Relaxed surfaces of KInSb4 (Pnma)

Miller indices refer to the conventional cell with roughly a = 10.6 Å, b = 4.3 Å, c = 18.3 Å. A slab's termination, or an adsorbate's site, needn't be the most stable one. Unless it was free, the lattice is the bulk crystal's, which may come from another functional.

A (001) slab (8 In, 8 K and 32 Sb atoms), relaxed in r2SCAN with the first 24 atoms held:
48
Lattice="8.6296 0 0 0 10.8002 0 0 0 34.0708" pbc="T T F"
In 3.236 8.782 13.402
In 7.551 8.782 13.402
Sb 1.079 7.07 14.053
Sb 5.394 7.07 14.053
K 1.079 3.416 14.666
K 5.394 3.416 14.666
Sb 3.236 0.381 14.971
Sb 7.551 0.381 14.971
Sb 1.079 10.419 16.73
Sb 5.394 10.419 16.73
K 3.236 7.384 17.035
K 7.551 7.384 17.035
Sb 3.236 3.73 17.648
Sb 7.551 3.73 17.648
In 1.079 2.018 18.3
In 5.394 2.018 18.3
Sb 1.079 6.677 19.907
Sb 5.394 6.677 19.907
Sb 3.236 4.785 20.286
Sb 7.551 4.785 20.286
Sb 3.236 10.185 20.671
Sb 7.551 10.185 20.671
Sb 1.079 1.277 21.049
Sb 5.394 1.277 21.049
K 5.394 8.744 8.042
Sb 1.079 1.514 8.228
Sb 5.394 1.536 8.322
In 3.2 2.875 9.399
In 7.587 2.875 9.399
Sb 3.196 9.345 10.61
Sb 7.591 9.345 10.61
Sb 1.079 0.507 10.942
Sb 5.394 0.441 11.011
Sb 1.079 6.168 11.371
Sb 5.394 6.163 11.366
Sb 3.234 4.268 11.808
Sb 7.553 4.268 11.808
In 1.079 7.465 22.636
In 5.394 7.468 22.699
Sb 3.24 9.178 23.329
Sb 7.547 9.178 23.329
K 3.254 2.118 23.777
K 7.533 2.118 23.777
Sb 1.079 4.958 24.078
Sb 5.394 5.005 24.15
Sb 3.213 5.098 25.969
Sb 7.574 5.098 25.969
K 1.079 7.998 26.128

A (101) slab (8 In, 8 K and 32 Sb atoms), relaxed in r2SCAN with the first 22 atoms held:
48
Lattice="4.3148 0 0 0 21.4312 0 0 0 33.1448" pbc="T T F"
In 1.079 13.848 12.417
Sb 3.236 10.148 12.68
Sb 3.236 5.582 13.425
Sb 3.236 16.958 13.806
Sb 3.236 14.148 14.224
K 1.079 2.745 14.262
Sb 1.079 6.862 14.869
In 1.079 20.333 14.885
K 1.079 11.414 15.456
Sb 1.079 17.584 15.631
Sb 3.236 0.327 16.036
Sb 1.079 5.116 17.109
Sb 3.236 9.29 17.514
K 3.236 15.46 17.689
In 3.236 6.541 18.26
Sb 3.236 20.012 18.276
K 3.236 2.698 18.883
Sb 1.079 12.726 18.921
Sb 1.079 9.916 19.339
Sb 1.079 21.292 19.72
Sb 1.079 16.726 20.465
In 3.236 13.026 20.728
Sb 3.236 3.794 7.993
K 3.236 9.997 8.69
Sb 3.236 13.69 8.955
In 3.236 1.168 9.088
Sb 1.079 20.715 9.056
Sb 1.079 7.241 9.585
Sb 1.079 4.401 9.84
Sb 1.079 15.259 9.945
K 3.236 18.036 9.976
Sb 1.079 11.319 11.15
In 3.236 7.584 11.405
Sb 3.236 1.477 11.962
Sb 1.079 21.052 11.956
Sb 1.079 3.965 21.183
Sb 3.236 5.822 21.189
In 1.079 19.29 21.74
Sb 3.236 15.555 21.994
K 1.079 8.838 23.169
Sb 3.236 11.615 23.2
Sb 3.236 1.042 23.304
Sb 3.236 19.632 23.56
In 1.079 4.275 24.057
Sb 3.236 6.159 24.088
Sb 1.079 13.184 24.19
K 1.079 16.877 24.455
Sb 1.079 1.649 25.152

A (101) slab (8 In, 8 K and 32 Sb atoms), relaxed in r2SCAN with the first 22 atoms held:
48
Lattice="4.3148 0 0 0 21.4312 0 0 0 33.1448" pbc="T T F"
In 1.079 13.848 12.417
Sb 3.236 10.148 12.68
Sb 3.236 5.582 13.425
Sb 3.236 16.958 13.806
Sb 3.236 14.148 14.224
K 1.079 2.745 14.262
Sb 1.079 6.862 14.869
In 1.079 20.333 14.885
K 1.079 11.414 15.456
Sb 1.079 17.584 15.631
Sb 3.236 0.327 16.036
Sb 1.079 5.116 17.109
Sb 3.236 9.29 17.514
K 3.236 15.46 17.689
In 3.236 6.541 18.26
Sb 3.236 20.012 18.276
K 3.236 2.698 18.883
Sb 1.079 12.726 18.921
Sb 1.079 9.916 19.339
Sb 1.079 21.292 19.72
Sb 1.079 16.726 20.465
In 3.236 13.026 20.728
Sb 3.236 3.822 7.987
K 3.236 9.989 8.685
Sb 1.079 20.749 8.88
In 3.236 1.17 9.019
Sb 3.236 13.722 8.994
Sb 1.079 7.244 9.587
Sb 1.079 4.405 9.84
K 3.236 18.119 9.903
Sb 1.079 15.298 9.967
Sb 1.079 11.32 11.149
In 3.236 7.578 11.408
Sb 3.236 1.393 11.923
Sb 1.079 20.929 11.901
Sb 1.079 4.05 21.221
Sb 3.236 5.944 21.244
In 1.079 19.296 21.737
Sb 3.236 15.554 21.996
K 1.079 8.755 23.242
Sb 3.236 11.576 23.178
Sb 3.236 1.038 23.305
Sb 3.236 19.63 23.558
In 1.079 4.273 24.126
Sb 1.079 13.152 24.151
Sb 3.236 6.125 24.265
K 1.079 16.885 24.46
Sb 1.079 1.621 25.158

A (001) slab (4 In, 4 K and 16 Sb atoms), relaxed in r2SCAN with the first 12 atoms held:
24
Lattice="4.3148 0 0 0 10.8002 0 0 0 33.4579" pbc="T T F"
In 3.236 8.782 12.789
Sb 1.079 7.07 13.44
K 1.079 3.416 14.053
Sb 3.236 0.381 14.358
Sb 1.079 10.419 16.117
K 3.236 7.384 16.422
Sb 3.236 3.73 17.035
In 1.079 2.018 17.687
Sb 1.079 6.677 19.294
Sb 3.236 4.785 19.673
Sb 3.236 10.185 20.058
Sb 1.079 1.277 20.436
Sb 1.079 1.484 7.727
In 3.236 2.875 8.792
Sb 3.236 9.345 9.974
Sb 1.079 0.419 10.435
Sb 1.079 6.114 10.779
Sb 3.236 4.247 11.239
In 1.079 7.423 22.042
Sb 3.236 9.174 22.72
K 3.236 2.207 23.137
Sb 1.079 4.981 23.553
K 1.079 8.034 25.437
Sb 3.236 5.177 25.454

A (103) slab (8 In, 8 K and 32 Sb atoms), relaxed in r2SCAN with the first 18 atoms held:
48
Lattice="4.3148 0 0 0 37.3156 0 0 0 26.1857" pbc="T T F"
K 1.079 31.492 11.08
Sb 3.236 20.515 11.281
Sb 3.236 9.175 11.366
In 3.236 6.313 11.539
Sb 1.079 2.925 11.892
Sb 1.079 22.345 11.891
Sb 1.079 34.968 12.36
In 3.236 36.778 12.644
K 3.236 16.279 13.048
K 1.079 11.659 13.138
In 1.079 28.475 13.541
Sb 3.236 30.285 13.826
Sb 3.236 5.593 14.295
Sb 3.236 25.013 14.294
In 1.079 21.625 14.646
Sb 1.079 18.763 14.819
Sb 1.079 7.423 14.904
K 3.236 33.762 15.106
K 1.079 2.087 8.152
Sb 3.236 21.003 8.428
In 1.079 19.245 8.636
Sb 3.236 33.553 8.735
Sb 3.236 15.381 8.774
Sb 1.079 9.245 9.447
In 1.079 12.131 9.439
Sb 3.236 28.549 9.488
Sb 1.079 35.257 9.505
Sb 1.079 5.151 10.116
Sb 1.079 16.848 10.065
K 3.236 24.645 10.076
Sb 3.236 1.461 10.677
Sb 3.236 13.395 10.789
Sb 1.079 27.358 10.896
Sb 3.236 0.58 15.29
Sb 1.079 14.543 15.397
Sb 1.079 26.477 15.509
K 1.079 3.293 16.11
Sb 3.236 11.089 16.121
Sb 3.236 22.787 16.069
In 3.236 15.807 16.747
Sb 3.236 18.693 16.738
Sb 3.236 29.996 16.68
Sb 1.079 36.704 16.698
Sb 1.079 12.557 17.411
Sb 1.079 31.7 17.451
In 3.236 8.693 17.55
Sb 1.079 6.935 17.758
K 3.236 25.851 18.034
